Relaxed surfaces of Rb2NaGaF6 (Fm-3m)

Miller indices refer to the conventional cell with roughly a = 8.4 Å. A slab's termination, or an adsorbate's site, needn't be the most stable one. Unless it was free, the lattice is the bulk crystal's, which may come from another functional.

A (100) slab (18 F, 3 Ga, 3 Na and 6 Rb atoms), relaxed in r2SCAN with the first 10 atoms held:
30
Lattice="5.9238 0 0 0 5.9238 0 0 0 26.5625" pbc="T T F"
F 2.962 2.962 12.139
Rb 2.962 0 12.329
Rb 0 2.962 12.329
F 0 0 12.52
Ga 0 0 14.424
F 1.346 1.346 14.424
F 4.578 1.346 14.424
Na 2.962 2.962 14.424
F 1.346 4.578 14.424
F 4.578 4.578 14.424
F 0 0 7.956
Rb 2.962 0 8.198
Rb 0 2.962 8.198
F 2.962 2.962 8.328
Na 0 0 10.177
F 1.618 1.618 10.234
F 4.306 1.618 10.234
Ga 2.962 2.962 10.235
F 1.618 4.306 10.234
F 4.306 4.306 10.234
F 0 0 16.345
Rb 2.962 0 16.559
Rb 0 2.962 16.559
F 2.962 2.962 16.601
Ga 2.962 2.962 18.454
Na 0 0 18.715
F 1.659 1.659 18.655
F 4.265 1.659 18.655
F 1.659 4.265 18.655
F 4.265 4.265 18.655

A (111) slab (36 F, 6 Ga, 6 Na and 12 Rb atoms), relaxed in r2SCAN:
60
Lattice="5.9238 0 0 0 10.2604 0 0 0 30.4104" pbc="T T F"
Na 0 3.421 8.227
F 1.625 4.314 9.179
F 4.299 4.314 9.179
Rb 0 7.028 9.21
Rb 2.962 1.522 9.301
F 0 1.594 9.263
F 2.962 6.65 9.251
F 1.345 9.524 9.335
F 4.579 9.524 9.335
Ga 2.962 5.123 10.29
Ga 0 0.012 10.379
F 2.962 3.554 11.381
F 1.595 5.862 11.417
F 4.328 5.862 11.417
F 1.331 0.826 11.491
F 4.593 0.826 11.491
Rb 2.962 8.524 11.484
F 0 8.724 11.519
Rb 0 3.432 11.634
Na 2.962 1.707 12.815
Na 0 6.841 12.787
Rb 2.962 5.143 13.966
Rb 0 10.247 14
F 1.349 2.649 14.109
F 4.575 2.649 14.109
F 0 4.976 14.106
F 1.619 7.766 14.104
F 4.305 7.766 14.104
F 2.962 10.102 14.107
Ga 0 3.42 15.205
Ga 2.962 8.55 15.205
F 0 1.865 16.305
F 1.349 4.191 16.301
F 4.575 4.191 16.301
F 2.962 6.999 16.304
F 1.619 9.334 16.306
F 4.305 9.334 16.306
Rb 2.962 1.697 16.444
Rb 0 6.853 16.41
Na 0 -0.001 17.623
Na 2.962 5.133 17.595
Rb 0 3.408 18.777
F 1.331 6.014 18.919
F 4.593 6.014 18.919
F 0 8.377 18.891
Rb 2.962 8.576 18.926
F 1.595 0.979 18.994
F 4.328 0.979 18.994
F 2.962 3.286 19.029
Ga 0 6.828 20.032
Ga 2.962 1.717 20.12
F 0 5.246 21.148
Rb 2.962 5.318 21.11
F 1.345 7.577 21.076
F 4.579 7.577 21.076
F 2.962 0.19 21.159
F 1.625 2.526 21.232
F 4.299 2.526 21.232
Rb 0 10.073 21.201
Na 0 3.419 22.184

A (100) slab (18 F, 3 Ga, 3 Na and 6 Rb atoms), relaxed in r2SCAN:
30
Lattice="5.9238 0 0 0 5.9238 0 0 0 28.4664" pbc="T T F"
Rb 2.962 0 8.113
F 2.962 2.962 8.098
F 1.632 1.57 10.008
F 4.292 1.57 10.008
Ga 2.962 2.962 9.962
F 1.632 4.354 10.008
F 4.292 4.354 10.008
Na 0 0 10.172
F 2.962 2.962 11.881
Rb 0 2.962 12.063
Rb 2.962 0 12.15
F 0 0 12.34
Ga 0 0 14.233
F 1.345 1.347 14.233
F 4.578 1.347 14.233
Na 2.962 2.962 14.233
F 1.345 4.577 14.233
F 4.578 4.577 14.233
F 0 0 16.126
Rb 2.962 0 16.316
Rb 0 2.962 16.404
F 2.962 2.962 16.586
Na 0 0 18.294
F 1.632 1.57 18.459
F 4.292 1.57 18.459
Ga 2.962 2.962 18.504
F 1.632 4.354 18.459
F 4.292 4.354 18.459
Rb 2.962 0 20.353
F 2.962 2.962 20.368

A (110) slab (24 F, 4 Ga, 4 Na and 8 Rb atoms), relaxed in r2SCAN:
40
Lattice="5.9238 0 0 0 8.3776 0 0 0 27.4782" pbc="T T F"
F 1.389 0 8.09
F 4.535 0 8.09
Ga 0 0 9.287
Rb 2.962 1.901 9.261
Rb 2.962 6.476 9.261
F 0 1.963 9.374
F 0 6.415 9.374
Na 0 4.189 9.466
F 1.322 0 10.717
F 4.602 0 10.717
F 1.655 4.189 10.832
F 4.269 4.189 10.832
F 2.962 2.288 12.226
Ga 2.962 4.189 12.213
F 2.962 6.089 12.226
Na 2.962 0 12.292
Rb 0 2.058 12.27
Rb 0 6.32 12.27
F 1.605 4.189 13.544
F 4.319 4.189 13.544
F 1.357 0 13.935
F 4.566 0 13.935
Rb 2.962 2.131 15.208
Na 0 4.189 15.186
Rb 2.962 6.246 15.208
Ga 0 0 15.266
F 0 1.901 15.252
F 0 6.477 15.252
F 1.307 0 16.646
F 4.617 0 16.646
F 1.64 4.189 16.762
F 4.284 4.189 16.762
Na 2.962 0 18.012
F 2.962 2.226 18.105
F 2.962 6.151 18.105
Rb 0 2.287 18.217
Ga 2.962 4.189 18.191
Rb 0 6.09 18.217
F 1.573 4.189 19.388
F 4.351 4.189 19.388

A (210) slab (36 F, 6 Ga, 6 Na and 12 Rb atoms), relaxed in r2SCAN:
60
Lattice="8.3776 0 0 -4.1888 9.3664 0 0 0 27.1397" pbc="T T F"
F 0.087 4.093 7.96
Rb 1.984 8.751 8.082
F 1.923 5.779 8.735
F 4.421 1.23 8.813
F -1.831 5.582 8.923
Ga 0.053 5.541 9.029
Na 4.271 5.746 9.025
F -0.088 0.851 9.101
F 0.029 7.318 9.516
Rb 2.13 2.57 9.568
Rb 6.353 2.776 9.832
F 4.108 7.663 9.934
Na 4.135 0.039 10.67
F 0.133 4.772 10.693
Ga 8.372 0.003 10.77
F 2.26 9.345 10.828
F -2.306 9.363 10.811
F 4.172 4.544 10.857
F -0.008 1.708 11.631
Rb -2.092 6.611 11.716
F 4.187 2.031 11.817
Rb 2.111 6.587 11.755
F 4.189 8.509 12.475
Ga 4.189 3.742 12.606
F 2.294 3.759 12.626
F 6.095 3.773 12.586
Na 0.02 3.714 12.662
F -0.023 8.287 12.789
F 4.201 5.471 13.415
Rb 2.113 0.943 13.568
Rb 6.265 0.93 13.572
F -0.012 5.769 13.725
F 4.212 2.952 14.35
Ga 0 7.498 14.533
F 1.894 7.481 14.514
Na 4.169 7.526 14.478
F -1.906 7.466 14.553
F 0 2.731 14.665
F 0.002 9.209 15.323
Rb 6.28 4.629 15.424
Rb 2.078 4.652 15.385
F 0.008 0.165 15.509
F 1.929 1.895 16.311
F 6.495 1.877 16.329
F 0.017 6.696 16.283
Ga 0.006 1.87 16.37
F 4.056 6.468 16.447
Na 4.242 1.835 16.47
F 0.081 3.576 17.205
Rb -2.164 8.463 17.307
F 4.159 3.922 17.623
Rb 2.059 8.67 17.572
F 0.088 1.023 18.039
Na -0.082 5.494 18.114
Ga 4.136 5.699 18.111
F -2.358 5.658 18.216
F 3.957 0.643 18.326
F 2.266 5.461 18.404
Rb 2.205 2.489 19.058
F 4.101 7.146 19.179
